Relaxed crystal structures

CsCo2Cl5 (P31m), relaxed in r2SCAN+U+rVV10:
{"group": "P31m", "cell": {"a": 6.391, "c": 6.14}, "sites": [["Cs", "1a", 0, 0, 0], ["Co", "2b", "1/3", "2/3", 0.3853], ["Cl", "2b", "1/3", "2/3", 0.0261], ["Cl", "3c", 0.3263, 0, 0.5178]]}

CsMg2Cl5 (P-62m), relaxed in r2SCAN+U+rVV10:
{"group": "P-62m", "cell": {"a": 7.107, "c": 5.025}, "sites": [["Cs", "1a", 0, 0, 0], ["Mg", "2d", "1/3", "2/3", 0.5], ["Cl", "2c", "1/3", "2/3", 0], ["Cl", "3g", 0.3236, 0, 0.5]]}
